Relaxed point defects in Ba3IrC3N3 (P63/m)

Each is one defect in a periodic cell, named by the atoms that it adds and removes. Nearby atoms may have rearranged, and its site needn't be the most stable one. Unless it was free, the lattice is the bulk crystal's, which may come from another functional.

One interstitial Ba atom (Ba37C36Ir12N36, charge +2), relaxed in r2SCAN+rVV10:
121
Lattice="9.2232 0 -11.5259 -4.6116 7.9876 -11.5259 4.6116 7.9876 11.5259" pbc="T T T"
C 7.325 5.608 -15.852
C 1.198 6.817 -15.852
C 5.295 11.525 -15.851
N 6.116 5.848 -15.845
N 2.022 7.733 -15.844
N 5.684 10.355 -15.844
Ba 6.64 5.603 -12.981
Ba 1.537 7.404 -12.981
Ba 5.637 10.934 -12.979
N 7.736 1.929 -12.881
C 6.536 2.25 -12.928
C 3.949 4.349 -12.947
N 3.512 5.504 -12.943
N -2.212 8.293 -12.883
N 7.285 8.27 -12.943
C -1.329 9.166 -12.928
C 8.067 9.226 -12.946
N 3.005 10.169 -12.944
C 1.786 10.364 -12.946
C 8.599 12.521 -12.927
N 8.285 13.722 -12.88
Ba 3.483 4.991 -10.073
Ir 9.212 5.228 -10.109
Ir -0.085 5.374 -10.108
C 7.349 5.55 -10.09
N 6.132 5.76 -10.081
C 1.132 6.824 -10.09
N 1.933 7.762 -10.084
Ba 7.751 8.505 -10.071
Ba 2.575 10.447 -10.072
N 5.747 10.407 -10.081
C 5.333 11.57 -10.09
Ir 4.689 13.349 -10.107
Ba 6.922 2.562 -10.019
Ba -1.251 8.684 -10.019
Ba 8.136 12.701 -10.019
N 7.655 2.151 -7.18
C 6.442 2.37 -7.165
Ir 4.572 2.642 -7.202
Ba 1.056 3.02 -7.214
Ba 10.261 2.97 -7.211
C 3.882 4.4 -7.207
Ba 6.648 5.543 -7.184
Ba -2.566 5.582 -7.211
N 3.479 5.568 -7.213
Ba 1.479 7.427 -7.182
Ba 10.679 7.394 -7.215
N 7.24 8.209 -7.214
N -1.998 8.257 -7.179
C 8.054 9.138 -7.208
C -1.187 9.186 -7.165
N 3.077 10.162 -7.212
C 1.863 10.393 -7.208
Ir 9.229 10.619 -7.203
Ir -0.007 10.663 -7.205
Ba 5.689 10.969 -7.184
C 8.542 12.38 -7.166
Ba 2.078 13.528 -7.216
N 8.134 13.543 -7.183
Ba 6.122 15.389 -7.21
C 0.663 3.583 -4.356
C 10.39 6.776 -4.357
C 2.764 13.591 -4.358
Ba 3.083 0.573 -4.312
N 1.073 2.421 -4.34
Ba 7.127 2.434 -4.306
Ba 3.516 4.993 -4.339
Ir -0.024 5.343 -4.319
Ir 9.211 5.298 -4.318
C 7.341 5.569 -4.315
N 6.127 5.801 -4.312
C 1.151 6.824 -4.315
N 11.201 7.705 -4.343
N 1.967 7.752 -4.311
Ba 7.725 8.533 -4.34
Ba -1.476 8.568 -4.307
Ba 2.557 10.419 -4.339
N 5.726 10.393 -4.31
Ba 11.772 10.379 -4.312
C 5.324 11.561 -4.315
Ba 8.149 12.942 -4.309
Ba -1.057 12.992 -4.312
Ir 4.633 13.319 -4.32
N 1.551 13.81 -4.343
Ba 1.07 3.261 -1.503
Ba 6.631 5.513 -1.451
Ba 10.457 7.279 -1.504
Ba 1.454 7.456 -1.451
Ba 5.722 10.968 -1.451
Ba 2.283 13.401 -1.504
Ir 4.517 2.612 -1.419
C 3.872 4.391 -1.433
N 3.456 5.553 -1.442
N 7.273 8.198 -1.439
C 8.074 9.137 -1.434
N 3.072 10.197 -1.441
C 1.856 10.41 -1.432
Ir 9.29 10.588 -1.421
Ir -0.007 10.734 -1.417
Ba 13.826 7.982 0.002
N 0.919 2.24 1.356
C 0.606 3.441 1.404
C 7.42 5.598 1.423
N 6.201 5.795 1.421
C 1.138 6.737 1.423
C 10.535 6.795 1.405
N 1.92 7.692 1.42
N 11.418 7.668 1.36
N 5.695 10.458 1.42
C 5.257 11.612 1.425
C 2.668 13.712 1.404
N 1.469 14.033 1.356
Ba 3.569 5.03 1.456
Ba 7.67 8.557 1.457
Ba 2.565 10.359 1.459
C 3.909 4.436 4.328
N 3.519 5.605 4.32
N 7.183 8.229 4.322
C 8.008 9.145 4.33
N 3.089 10.114 4.322
C 1.88 10.354 4.33
